Relaxed structures from a DFT study of these cases:
- trichloro(cyclopentadienyl)hafnium adsorbed on a full inhibitor layer of butanethiol (bound by BuSH → C4H9* + S* + ½ H2; 2.7 per nm²) on bare W(110)
- the reaction [S]* + HfCpCl3 → Cl* + [S]Hf(C5H5)Cl2* (HfCpCl3 = trichloro(cyclopentadienyl)hafnium) at a full inhibitor layer of butanethiol (bound by BuSH → C4H9* + S* + ½ H2; 2.7 per nm²) on bare W(110)
- the reaction HfCpCl3 → C5H4Cl3Hf* + H* (by C-H scission; HfCpCl3 = trichloro(cyclopentadienyl)hafnium) at a full inhibitor layer of butanethiol (bound by BuSH → C4H9* + S* + ½ H2; 2.7 per nm²) on bare W(110)
- the reaction HfCpCl3 → Hf(C5H5)Cl2* + Cl* (HfCpCl3 = trichloro(cyclopentadienyl)hafnium) at a full inhibitor layer of butanethiol (bound by BuSH → C4H9* + S* + ½ H2; 2.7 per nm²) on bare W(110)
- trichloro(cyclopentadienyl)hafnium adsorbed on a full inhibitor layer of butanethiol (bound by BuSH → C4H9* + S* + ½ H2; 2.7 per nm²), less one molecule per cell, on bare W(110)
- the reaction HfCpCl3 → Hf(C5H5)Cl2* + Cl* (HfCpCl3 = trichloro(cyclopentadienyl)hafnium) at a full inhibitor layer of butanethiol (bound by BuSH → C4H9* + S* + ½ H2; 2.7 per nm²), less one molecule per cell, on bare W(110)

They can include metastable forms and reference structures, such as a clean host or a free molecule. Learned potentials proposed many of the starting structures, and made any amorphous part.

A slab (C21Cl3H41HfS4W84), relaxed in r2SCAN+rVV10 with the first 42 atoms held:
154
Lattice="12.9382 0 0 -5.9863 11.47 0 0 0 27.5" pbc="T T F"
W 3.862 0.273 6
W 11.586 0.819 6
W 6.373 1.365 6
W 1.159 1.912 6
W 8.883 2.458 6
W 3.669 3.004 6
W -1.545 3.55 6
W 6.179 4.096 6
W 0.965 4.643 6
W 8.69 5.189 6
W 3.476 5.735 6
W -1.738 6.281 6
W 5.986 6.827 6
W 0.772 7.374 6
W 8.497 7.92 6
W 3.283 8.466 6
W -1.931 9.012 6
W 5.793 9.558 6
W 0.579 10.104 6
W -4.635 10.651 6
W 3.09 11.197 6
W 0 0 8.235
W 7.724 0.546 8.235
W 2.51 1.092 8.235
W 10.235 1.639 8.235
W 5.021 2.185 8.235
W -0.193 2.731 8.235
W 7.531 3.277 8.235
W 2.317 3.823 8.235
W 10.042 4.37 8.235
W 4.828 4.916 8.235
W -0.386 5.462 8.235
W 7.338 6.008 8.235
W 2.124 6.554 8.235
W -3.09 7.101 8.235
W 4.635 7.647 8.235
W -0.579 8.193 8.235
W 7.145 8.739 8.235
W 1.931 9.285 8.235
W -3.283 9.832 8.235
W 4.441 10.378 8.235
W -0.772 10.924 8.235
W -1.552 3.565 10.418
W 0.987 4.633 10.44
W 3.277 8.47 10.448
W 3.878 0.261 10.47
W 11.58 0.83 10.482
W 6.371 1.352 10.456
W 1.16 1.909 10.462
W 8.893 2.461 10.483
W 3.669 2.981 10.475
W 6.187 4.108 10.487
W 8.709 5.19 10.482
W 3.472 5.731 10.488
W -1.734 6.289 10.476
W 5.979 6.83 10.452
W 0.77 7.395 10.501
W 8.481 7.929 10.457
W -1.929 9.012 10.488
W 5.784 9.577 10.474
W 0.584 10.089 10.491
W -4.636 10.675 10.5
W 3.093 11.189 10.494
W 7.773 0.526 12.643
W -0.208 2.782 12.575
W 7.531 3.211 12.62
W 4.805 4.887 12.604
W -0.362 5.433 12.602
W 2.142 6.481 12.647
W -3.13 7.186 12.626
W 7.153 8.744 12.584
W -0.797 10.93 12.6
W 0.045 0.017 12.734
W 2.604 1.125 12.666
W 10.261 1.649 12.688
W 5.043 2.21 12.713
W 2.295 3.856 12.731
W 10.044 4.388 12.695
W 7.372 6.041 12.724
W 4.661 7.688 12.655
W -3.327 9.804 12.735
W 4.422 10.376 12.664
W -0.582 8.187 12.757
W 1.847 9.204 12.789
H 3.621 9.012 13.715
C 9.479 0.402 14.393
C 4.311 0.994 14.44
S 0.962 1.758 14.363
S 8.341 4.515 14.431
S -1.74 6.302 14.353
S 5.641 6.351 14.406
C -5.094 9.881 14.404
H 8.379 0.293 14.647
H 10.605 2.337 14.586
H 5.345 2.993 14.555
C 2.604 5.06 14.634
H 2.571 6.206 14.646
H 3.244 0.827 14.708
H 7.196 9.026 14.73
H -2.834 9.814 14.717
H 7.217 10.76 14.72
H 3.937 10.902 14.739
H 4.781 0.039 14.752
H 3.653 4.957 14.948
C 0.97 9.035 14.861
C 10.067 1.532 15.222
C 4.826 2.192 15.224
C -3.837 9.862 15.275
H 0.902 6.867 15.415
H 0.532 11.155 15.391
H 3.968 2.754 15.603
C 0.398 10.115 15.63
H 9.257 2.125 15.658
H 0.701 4.85 15.683
H 8.875 7.771 15.69
C 0.634 7.879 15.659
H 11.906 0.591 15.781
C 1.761 4.608 15.836
H -3.759 10.812 15.817
H 6.795 1.641 15.871
H 1.789 3.518 15.912
C -3.835 8.684 16.25
C 11.088 1.125 16.272
C 5.849 1.951 16.326
H -0.875 3.061 16.356
H 6.363 4.047 16.548
Cl 4.166 8.687 16.521
H -2.828 8.555 16.653
C -0.325 9.634 16.749
C -0.17 8.23 16.771
H 10.615 0.416 16.956
H 5.513 1.126 16.961
C 11.616 2.329 17.035
H 7.082 9 17.001
H 2.251 6.267 17.132
C 6.074 3.197 17.17
C 2.264 5.173 17.161
Hf 2.012 9.236 17.247
H 3.321 4.906 17.282
C 8.1 8.884 17.378
H -0.579 7.546 17.5
H -0.847 10.234 17.483
H 10.81 2.828 17.58
H 5.165 3.469 17.713
H -0.56 2.036 17.758
H 6.866 3.03 17.902
H -4.597 9.773 17.968
Cl 2.23 11.461 17.977
H 8.1 8.025 18.05
H 0.401 4.943 18.246
C 1.456 4.675 18.348
H 1.509 3.586 18.424
H 1.818 5.099 19.285
Cl 1.829 8.171 19.319

A slab (C21Cl3H41HfS4W84), relaxed in r2SCAN+rVV10 with the first 42 atoms held:
154
Lattice="12.9382 0 0 -5.9863 11.47 0 0 0 27.5" pbc="T T F"
W 3.862 0.273 6
W 11.586 0.819 6
W 6.373 1.365 6
W 1.159 1.912 6
W 8.883 2.458 6
W 3.669 3.004 6
W -1.545 3.55 6
W 6.179 4.096 6
W 0.965 4.643 6
W 8.69 5.189 6
W 3.476 5.735 6
W -1.738 6.281 6
W 5.986 6.827 6
W 0.772 7.374 6
W 8.497 7.92 6
W 3.283 8.466 6
W -1.931 9.012 6
W 5.793 9.558 6
W 0.579 10.104 6
W -4.635 10.651 6
W 3.09 11.197 6
W 0 0 8.235
W 7.724 0.546 8.235
W 2.51 1.092 8.235
W 10.235 1.639 8.235
W 5.021 2.185 8.235
W -0.193 2.731 8.235
W 7.531 3.277 8.235
W 2.317 3.823 8.235
W 10.042 4.37 8.235
W 4.828 4.916 8.235
W -0.386 5.462 8.235
W 7.338 6.008 8.235
W 2.124 6.554 8.235
W -3.09 7.101 8.235
W 4.635 7.647 8.235
W -0.579 8.193 8.235
W 7.145 8.739 8.235
W 1.931 9.285 8.235
W -3.283 9.832 8.235
W 4.441 10.378 8.235
W -0.772 10.924 8.235
W -1.551 3.558 10.421
W 0.988 4.63 10.438
W 8.472 7.917 10.445
W 3.267 8.478 10.431
W 3.882 0.272 10.455
W 11.582 0.824 10.487
W 6.367 1.358 10.458
W 1.157 1.901 10.464
W 8.892 2.463 10.482
W 3.67 2.992 10.493
W 6.18 4.112 10.497
W 8.711 5.185 10.476
W 3.48 5.734 10.489
W -1.73 6.284 10.476
W 5.985 6.838 10.46
W 0.765 7.392 10.495
W -1.932 9.006 10.483
W 5.792 9.572 10.496
W 0.581 10.091 10.487
W -4.647 10.658 10.5
W 3.088 11.195 10.489
W 7.76 0.527 12.639
W -0.212 2.762 12.583
W 7.524 3.225 12.624
W -0.348 5.414 12.604
W 2.149 6.49 12.626
W -3.133 7.189 12.622
W 4.623 7.723 12.622
W -3.291 9.801 12.62
W -0.79 10.925 12.603
W 2.602 1.092 12.673
W 10.248 1.656 12.701
W 5.04 2.21 12.721
W 2.296 3.835 12.703
W 10.046 4.394 12.692
W 4.786 4.938 12.667
W 7.386 6.041 12.691
W 7.147 8.769 12.73
W 4.388 10.401 12.652
W -5.925 11.44 12.741
W -0.58 8.18 12.768
W 1.844 9.201 12.787
H 3.605 9.038 13.718
S -1.735 6.289 14.341
C 9.459 0.423 14.415
C 4.313 0.942 14.428
S 0.983 1.773 14.364
S 8.338 4.537 14.425
S 5.778 6.613 14.388
C 2.819 5.053 14.519
H 10.573 2.37 14.57
H 5.376 2.933 14.563
H 2.673 6.193 14.577
H 8.356 0.305 14.656
H 3.247 0.774 14.713
H -3.337 9.85 14.734
C 7.357 9.864 14.654
H -1.212 11.445 14.723
H 3.909 5.041 14.773
H 3.923 10.933 14.769
H 6.944 10.907 14.769
C 0.959 8.948 14.855
C 10.026 1.577 15.221
C 4.852 2.121 15.221
H 6.581 9.321 15.212
H 0.969 6.773 15.406
C -4.248 9.802 15.404
H 0.455 11.045 15.394
H 9.206 2.18 15.623
H 4.009 2.686 15.625
H 8.582 7.672 15.638
C 0.342 10.001 15.626
H 1.044 4.714 15.717
C 0.664 7.776 15.652
H 6.82 1.531 15.832
C 2.123 4.531 15.793
H 11.862 0.669 15.858
H 2.213 3.444 15.852
H -4.109 10.694 16.033
C -4.088 8.541 16.249
C 11.037 1.23 16.303
C 5.887 1.853 16.304
H -0.914 3.159 16.274
H 6.42 3.943 16.544
H -3.032 8.418 16.508
Cl 4.152 8.72 16.519
C -0.37 9.491 16.738
C -0.165 8.093 16.754
H 5.545 1.027 16.935
H 10.555 0.563 17.022
C 11.559 2.48 16.995
H 3.772 4.979 17.095
C 2.687 5.13 17.075
H 2.552 6.217 17.067
C 6.144 3.084 17.16
Hf 1.979 9.172 17.25
H 6.94 8.666 17.294
H 10.746 3.021 17.486
H -0.56 7.391 17.474
C 8.005 8.574 17.516
H -0.927 10.068 17.464
H 5.254 3.35 17.736
H -0.633 2.232 17.751
H 6.957 2.901 17.865
Cl 2.146 11.39 18.009
H 8.138 7.657 18.093
H -4.653 9.416 18.155
C 2.046 4.535 18.319
H 0.967 4.713 18.328
H 2.2 3.453 18.356
H 2.461 4.969 19.229
Cl 1.838 8.041 19.289

A slab (C16H36S4W84), relaxed in r2SCAN+rVV10 with the first 42 atoms held:
140
Lattice="12.9382 0 0 -5.9863 11.47 0 0 0 25" pbc="T T F"
W 3.862 0.273 6
W 11.586 0.819 6
W 6.373 1.365 6
W 1.159 1.912 6
W 8.883 2.458 6
W 3.669 3.004 6
W -1.545 3.55 6
W 6.179 4.096 6
W 0.965 4.643 6
W 8.69 5.189 6
W 3.476 5.735 6
W -1.738 6.281 6
W 5.986 6.827 6
W 0.772 7.374 6
W 8.497 7.92 6
W 3.283 8.466 6
W -1.931 9.012 6
W 5.793 9.558 6
W 0.579 10.104 6
W -4.635 10.651 6
W 3.09 11.197 6
W 0 0 8.235
W 7.724 0.546 8.235
W 2.51 1.092 8.235
W 10.235 1.639 8.235
W 5.021 2.185 8.235
W -0.193 2.731 8.235
W 7.531 3.277 8.235
W 2.317 3.823 8.235
W 10.042 4.37 8.235
W 4.828 4.916 8.235
W -0.386 5.462 8.235
W 7.338 6.008 8.235
W 2.124 6.554 8.235
W -3.09 7.101 8.235
W 4.635 7.647 8.235
W -0.579 8.193 8.235
W 7.145 8.739 8.235
W 1.931 9.285 8.235
W -3.283 9.832 8.235
W 4.441 10.378 8.235
W -0.772 10.924 8.235
W -1.537 3.537 10.415
W 0.572 10.113 10.443
W 3.873 0.274 10.459
W 11.589 0.819 10.48
W 6.365 1.367 10.466
W 1.158 1.901 10.48
W 8.882 2.454 10.477
W 3.668 2.987 10.501
W 6.182 4.112 10.496
W 0.979 4.634 10.467
W 8.705 5.192 10.463
W 3.474 5.751 10.497
W -1.737 6.277 10.489
W 5.973 6.844 10.474
W 0.77 7.366 10.481
W 8.477 7.906 10.467
W 3.263 8.474 10.453
W -1.942 8.999 10.481
W 5.788 9.556 10.488
W -4.638 10.65 10.5
W 3.087 11.206 10.469
W 7.774 0.523 12.642
W -0.208 2.736 12.62
W 7.541 3.239 12.634
W 10.051 4.321 12.599
W -0.427 5.444 12.646
W 1.906 9.244 12.603
W -3.291 9.788 12.618
W 4.429 10.42 12.623
W -0.772 10.923 12.622
W 2.578 1.055 12.695
W 10.267 1.629 12.706
W 5.07 2.204 12.73
W 2.343 3.863 12.651
W 4.786 4.893 12.658
W 7.35 6.077 12.678
W 2.096 6.56 12.713
W -3.117 7.111 12.702
W 4.604 7.72 12.705
W -0.589 8.255 12.657
W 7.135 8.794 12.728
W -5.931 11.423 12.707
C 9.458 0.362 14.399
C 4.361 0.864 14.399
S 1.376 2.416 14.394
S 8.501 4.67 14.381
S 5.682 6.339 14.413
S -1.414 6.826 14.419
C 2.708 7.922 14.44
H 10.572 2.302 14.6
H 5.457 2.822 14.618
H 1.614 5.943 14.56
C 7.443 9.91 14.649
H 8.358 0.223 14.65
H 3.297 0.669 14.695
H 2.221 8.927 14.651
H 3.935 10.854 14.721
H -1.114 11.361 14.68
H 3.738 8.059 14.827
H -3.267 9.928 14.768
H 7.152 10.994 14.791
C 10.007 1.51 15.23
C 4.903 2.005 15.241
C 1.975 6.844 15.215
H 6.632 9.403 15.199
C -4.179 9.695 15.391
H 9.177 2.106 15.62
H 1.015 7.236 15.561
H -4.076 8.633 15.629
H 4.07 2.571 15.668
H 6.745 1.087 15.807
H 11.827 0.591 15.882
H 3.609 5.649 15.933
C 10.998 1.151 16.326
C 5.917 1.607 16.303
H -0.936 3.067 16.32
C 2.737 6.163 16.346
H 1.933 0.129 16.391
H 6.91 3.529 16.428
H 1.479 4.403 16.429
C -4.016 10.535 16.656
H -1.861 10.325 16.751
H 10.504 0.477 17.035
H 5.443 0.881 16.973
C 11.523 2.392 17.034
H 3.116 6.938 17.021
C 6.428 2.804 17.089
C 1.85 5.182 17.099
H -4.886 10.351 17.298
C -2.731 10.207 17.402
H 10.711 2.94 17.517
H 0.985 5.685 17.536
H 5.607 3.314 17.6
H -2.736 9.171 17.747
H -0.678 2.133 17.796
H 7.155 2.501 17.845
H 2.4 4.693 17.906
H -2.593 10.852 18.272

A slab (C21Cl3H41HfS4W84), relaxed in r2SCAN+rVV10 with the first 42 atoms held:
154
Lattice="12.9382 0 0 -5.9863 11.47 0 0 0 27.5" pbc="T T F"
W 3.862 0.273 6
W 11.586 0.819 6
W 6.373 1.365 6
W 1.159 1.912 6
W 8.883 2.458 6
W 3.669 3.004 6
W -1.545 3.55 6
W 6.179 4.096 6
W 0.965 4.643 6
W 8.69 5.189 6
W 3.476 5.735 6
W -1.738 6.281 6
W 5.986 6.827 6
W 0.772 7.374 6
W 8.497 7.92 6
W 3.283 8.466 6
W -1.931 9.012 6
W 5.793 9.558 6
W 0.579 10.104 6
W -4.635 10.651 6
W 3.09 11.197 6
W 0 0 8.235
W 7.724 0.546 8.235
W 2.51 1.092 8.235
W 10.235 1.639 8.235
W 5.021 2.185 8.235
W -0.193 2.731 8.235
W 7.531 3.277 8.235
W 2.317 3.823 8.235
W 10.042 4.37 8.235
W 4.828 4.916 8.235
W -0.386 5.462 8.235
W 7.338 6.008 8.235
W 2.124 6.554 8.235
W -3.09 7.101 8.235
W 4.635 7.647 8.235
W -0.579 8.193 8.235
W 7.145 8.739 8.235
W 1.931 9.285 8.235
W -3.283 9.832 8.235
W 4.441 10.378 8.235
W -0.772 10.924 8.235
W -1.55 3.556 10.415
W 0.585 10.109 10.431
W 3.892 0.266 10.452
W 11.59 0.824 10.471
W 6.373 1.361 10.469
W 1.166 1.912 10.462
W 8.878 2.459 10.472
W 3.678 3.015 10.512
W 6.169 4.099 10.525
W 0.974 4.641 10.457
W 8.693 5.194 10.468
W 3.471 5.732 10.525
W -1.744 6.288 10.48
W 5.963 6.825 10.479
W 0.776 7.365 10.476
W 8.478 7.92 10.478
W 3.276 8.467 10.454
W -1.941 9.01 10.48
W 5.793 9.571 10.472
W -4.637 10.652 10.488
W 3.098 11.2 10.469
W 7.797 0.512 12.617
W 2.537 1.049 12.55
W -0.254 2.799 12.582
W 10.021 4.343 12.618
W -0.428 5.459 12.637
W -0.578 8.259 12.631
W 7.158 8.764 12.613
W 1.926 9.241 12.6
W 4.477 10.413 12.64
W -0.775 10.919 12.618
W 0.04 0.04 12.733
W 10.256 1.641 12.681
W 7.51 3.216 12.658
W 2.308 3.791 12.718
W 4.822 4.885 12.699
W 7.382 6.045 12.727
W 2.096 6.577 12.706
W -3.101 7.128 12.674
W 4.655 7.719 12.704
W -3.318 9.852 12.728
W 5.075 2.098 12.839
S 1.155 1.954 14.317
C 9.487 0.351 14.375
S -1.411 6.839 14.388
C -5.071 9.914 14.398
S 8.441 4.555 14.479
S 5.686 6.351 14.468
C 2.649 7.955 14.457
H 8.398 0.23 14.642
H 10.617 2.279 14.594
H 1.539 5.997 14.563
H 2.185 8.975 14.642
H -1.027 10.952 14.572
C 4.996 0.628 14.67
Cl 3.98 3.594 14.662
H 3.955 10.831 14.691
H 7.263 10.833 14.684
H 7.184 9.111 14.77
H -2.893 10.225 14.813
H 3.665 8.072 14.873
H 3.984 0.786 15.064
C 10.076 1.472 15.218
C 1.866 6.908 15.215
C -3.849 9.894 15.319
H 6.843 1.461 15.49
H 0.887 7.305 15.499
H -3.66 8.867 15.633
H 1.083 10.451 15.587
H 9.26 2.057 15.652
H 11.912 0.525 15.761
C 6.005 0.83 15.817
H 3.536 5.892 16.044
H 1.895 0.367 16.238
H 6.051 3.328 16.181
C 11.102 1.064 16.263
H -0.868 3.002 16.314
H 1.547 4.364 16.291
Hf 7.423 6.022 16.439
C 2.574 6.27 16.395
C 0.583 11.001 16.392
C -4.045 10.79 16.549
H 5.507 1.374 16.626
H -0.234 10.349 16.714
H 10.64 0.352 16.956
C 11.658 2.268 17.011
C 6.377 3.903 17.029
C 1.745 5.156 17.019
Cl -3.314 6.677 17.035
Cl 6.508 8.178 17.041
H -5.027 10.539 16.96
H 2.794 7.054 17.13
H 8.343 0.438 17.247
H 8.484 3.228 17.305
H -2.012 10.957 17.28
H 0.779 5.535 17.364
H 4.615 5.182 17.475
C 1.539 11.248 17.549
H 10.879 2.768 17.593
C 7.666 3.86 17.613
C -2.984 10.601 17.619
H -0.485 1.974 17.698
C 5.628 4.895 17.698
H 2.253 4.704 17.873
H -2.887 9.548 17.894
H 1.981 10.318 17.914
H 7.012 0.258 18.386
H -3.244 11.162 18.519
C 7.71 4.829 18.641
C 6.457 5.473 18.689
H 8.568 5.069 19.246
H 6.187 6.289 19.34

A slab (C16ClH36S3W84), relaxed in r2SCAN+rVV10 with the first 42 atoms held:
140
Lattice="12.9382 0 0 -5.9863 11.47 0 0 0 27.5" pbc="T T F"
W 3.862 0.273 6
W 11.586 0.819 6
W 6.373 1.365 6
W 1.159 1.912 6
W 8.883 2.458 6
W 3.669 3.004 6
W -1.545 3.55 6
W 6.179 4.096 6
W 0.965 4.643 6
W 8.69 5.189 6
W 3.476 5.735 6
W -1.738 6.281 6
W 5.986 6.827 6
W 0.772 7.374 6
W 8.497 7.92 6
W 3.283 8.466 6
W -1.931 9.012 6
W 5.793 9.558 6
W 0.579 10.104 6
W -4.635 10.651 6
W 3.09 11.197 6
W 0 0 8.235
W 7.724 0.546 8.235
W 2.51 1.092 8.235
W 10.235 1.639 8.235
W 5.021 2.185 8.235
W -0.193 2.731 8.235
W 7.531 3.277 8.235
W 2.317 3.823 8.235
W 10.042 4.37 8.235
W 4.828 4.916 8.235
W -0.386 5.462 8.235
W 7.338 6.008 8.235
W 2.124 6.554 8.235
W -3.09 7.101 8.235
W 4.635 7.647 8.235
W -0.579 8.193 8.235
W 7.145 8.739 8.235
W 1.931 9.285 8.235
W -3.283 9.832 8.235
W 4.441 10.378 8.235
W -0.772 10.924 8.235
W -1.555 3.551 10.446
W 8.711 5.188 10.437
W 8.473 7.915 10.448
W 3.268 8.468 10.444
W 0.57 10.104 10.443
W 3.892 0.276 10.454
W 11.587 0.822 10.483
W 6.365 1.361 10.468
W 1.165 1.904 10.48
W 8.877 2.46 10.47
W 3.676 3.01 10.53
W 6.166 4.09 10.504
W 0.983 4.635 10.453
W 3.477 5.735 10.524
W -1.735 6.285 10.467
W 5.988 6.836 10.479
W 0.768 7.365 10.485
W -1.936 9.001 10.481
W 5.794 9.558 10.499
W -4.649 10.638 10.493
W 3.09 11.204 10.469
W 7.771 0.514 12.61
W 2.533 1.006 12.593
W -0.225 2.75 12.612
W 7.546 3.278 12.595
W 10.011 4.366 12.6
W -0.363 5.412 12.623
W 7.382 5.996 12.628
W -3.153 7.116 12.641
W 1.889 9.24 12.605
W -3.281 9.816 12.607
W 4.41 10.447 12.622
W 10.245 1.674 12.723
W 2.336 3.791 12.738
W 4.875 4.958 12.69
W 2.097 6.556 12.724
W 4.534 7.751 12.688
W -0.611 8.212 12.669
W -0.772 10.918 12.652
W -5.948 11.427 12.742
W 5.054 2.119 12.815
W 7.109 8.77 12.768
C 9.431 0.414 14.413
S 1.227 2.001 14.36
S -1.568 6.564 14.365
S 5.97 6.736 14.378
C 2.682 7.929 14.448
H 10.584 2.338 14.593
Cl 4.098 3.69 14.648
H 1.671 5.93 14.624
H -0.959 11.049 14.642
H 8.338 0.287 14.66
C 4.955 0.726 14.675
H 2.196 8.937 14.652
C 7.229 9.905 14.689
H 3.905 10.906 14.732
H 3.716 8.069 14.827
H 6.957 11.009 14.753
H -3.551 10.134 14.968
H 3.936 0.817 15.074
C 9.998 1.559 15.234
H 6.375 9.487 15.24
H 6.804 1.677 15.345
C 1.958 6.864 15.251
C -4.442 9.754 15.525
H 9.18 2.175 15.618
H 0.972 7.231 15.551
H -4.251 8.691 15.708
C 5.945 1.148 15.779
H 11.801 0.617 15.899
H 0.995 10.744 15.977
H 3.712 5.964 16.105
C 10.988 1.204 16.333
H -0.89 3.091 16.282
H 5.448 1.878 16.428
H 1.79 4.341 16.408
C 2.726 6.297 16.437
H 1.267 0.097 16.646
C 0.468 11.454 16.628
C -4.508 10.511 16.852
C 11.545 2.448 17.01
H -0.381 10.899 17.037
H 10.484 0.557 17.06
C 1.969 5.16 17.11
H 2.895 7.116 17.146
H -2.4 10.848 17.132
H 8.208 1.016 17.382
H 7.573 10.127 17.418
H 10.748 3.034 17.476
H 0.996 5.499 17.475
C -3.233 10.391 17.669
C 7.361 0.442 17.762
H -0.668 2.187 17.782
H -2.976 9.345 17.854
H 2.527 4.758 17.956
H 1.77 11.066 18.328
H 6.818 1.086 18.458
H -3.323 10.894 18.634

A molecule (C5Cl2H5HfS, net moment 1 μB), relaxed in r2SCAN+rVV10:
14
C5Cl2H5HfS
S 0.502 1.956 -2.153
Hf 0.995 0.929 -0.081
C -1.386 0.297 0.317
C -1.053 -0.225 -0.961
C -0.059 -1.224 -0.781
C 0.222 -1.315 0.595
C -0.602 -0.371 1.277
H -2.087 1.094 0.511
H -1.513 0.049 -1.898
H 0.424 -1.783 -1.567
H 0.951 -1.966 1.053
H -0.605 -0.183 2.34
Cl 1.019 2.61 1.547
Cl 3.193 0.132 -0.2

A slab (C17Cl3H32HfS3W84), relaxed in r2SCAN+rVV10 with the first 42 atoms held:
140
Lattice="12.9382 0 0 -5.9863 11.47 0 0 0 27.5" pbc="T T F"
W 3.862 0.273 6
W 11.586 0.819 6
W 6.373 1.365 6
W 1.159 1.912 6
W 8.883 2.458 6
W 3.669 3.004 6
W -1.545 3.55 6
W 6.179 4.096 6
W 0.965 4.643 6
W 8.69 5.189 6
W 3.476 5.735 6
W -1.738 6.281 6
W 5.986 6.827 6
W 0.772 7.374 6
W 8.497 7.92 6
W 3.283 8.466 6
W -1.931 9.012 6
W 5.793 9.558 6
W 0.579 10.104 6
W -4.635 10.651 6
W 3.09 11.197 6
W 0 0 8.235
W 7.724 0.546 8.235
W 2.51 1.092 8.235
W 10.235 1.639 8.235
W 5.021 2.185 8.235
W -0.193 2.731 8.235
W 7.531 3.277 8.235
W 2.317 3.823 8.235
W 10.042 4.37 8.235
W 4.828 4.916 8.235
W -0.386 5.462 8.235
W 7.338 6.008 8.235
W 2.124 6.554 8.235
W -3.09 7.101 8.235
W 4.635 7.647 8.235
W -0.579 8.193 8.235
W 7.145 8.739 8.235
W 1.931 9.285 8.235
W -3.283 9.832 8.235
W 4.441 10.378 8.235
W -0.772 10.924 8.235
W 3.883 0.25 10.441
W -1.543 3.548 10.412
W 5.961 6.825 10.441
W 0.584 10.11 10.434
W 11.596 0.825 10.478
W 6.389 1.377 10.466
W 1.173 1.9 10.472
W 8.876 2.463 10.49
W 3.671 3.023 10.493
W 6.179 4.094 10.508
W 0.972 4.636 10.473
W 8.668 5.191 10.502
W 3.462 5.731 10.493
W -1.752 6.283 10.502
W 0.768 7.368 10.489
W 8.485 7.92 10.482
W 3.279 8.465 10.463
W -1.947 9.001 10.487
W 5.803 9.569 10.46
W -4.631 10.655 10.489
W 3.099 11.207 10.477
W 7.808 0.511 12.613
W 2.577 1.103 12.584
W 5.077 2.167 12.635
W -0.234 2.803 12.597
W 10.064 4.272 12.604
W 7.256 6.052 12.649
W 4.603 7.72 12.614
W -0.564 8.269 12.649
W 7.11 8.708 12.607
W 1.917 9.238 12.618
W 4.481 10.442 12.631
W -0.759 10.901 12.609
W 0.058 0.018 12.727
W 10.272 1.638 12.718
W 2.35 3.821 12.725
W 4.765 4.884 12.745
W -0.419 5.457 12.665
W 2.118 6.555 12.709
W -3.116 7.066 12.744
W -3.327 9.815 12.734
W 7.537 3.27 12.796
S 1.112 1.885 14.339
S 8.829 5.378 14.334
C 2.914 7.908 14.346
C 9.481 0.336 14.405
S -1.295 6.896 14.427
C -5.021 9.913 14.371
H 2.471 8.941 14.576
H -2.753 9.971 14.636
H 8.404 0.236 14.716
H 10.792 2.137 14.665
H 1.53 6.208 14.727
H 3.987 8.045 14.665
H 7.309 9.036 14.734
H 3.939 10.792 14.667
H 7.253 10.788 14.663
Cl 5.01 0.692 14.848
Cl 5.477 5.679 15.06
C -3.758 10.024 15.213
C 10.164 1.39 15.271
Hf 4.762 3.285 15.288
C 2.236 6.915 15.278
Cl 7.22 2.924 15.459
H -3.699 11.033 15.631
H 9.414 2.03 15.732
H 2.991 6.256 15.7
H 11.896 0.256 15.834
H -3.656 7.981 15.866
H 0.681 8.253 15.893
C 11.117 0.847 16.326
C -3.618 8.978 16.314
H 1.883 4.065 16.365
C 1.404 7.585 16.37
H -1.463 9.11 16.431
H -0.671 2.672 16.513
H 2.568 1.485 16.593
C 2.801 3.688 16.791
H 2.827 9.162 16.845
C 3.162 2.322 16.922
H 0.822 6.825 16.9
H 10.557 0.159 16.97
H -4.485 9.067 16.979
C -2.327 9.165 17.098
C 11.738 1.963 17.154
C 2.272 8.365 17.35
C 3.849 4.455 17.357
H 3.892 5.53 17.417
C 4.427 2.255 17.551
H -2.308 10.14 17.594
H 10.97 2.517 17.699
H 4.984 1.355 17.761
C 4.856 3.574 17.812
H 3.001 7.719 17.846
H -0.486 1.571 17.881
H -2.211 8.393 17.86
H 1.66 8.831 18.124
H 5.799 3.863 18.252
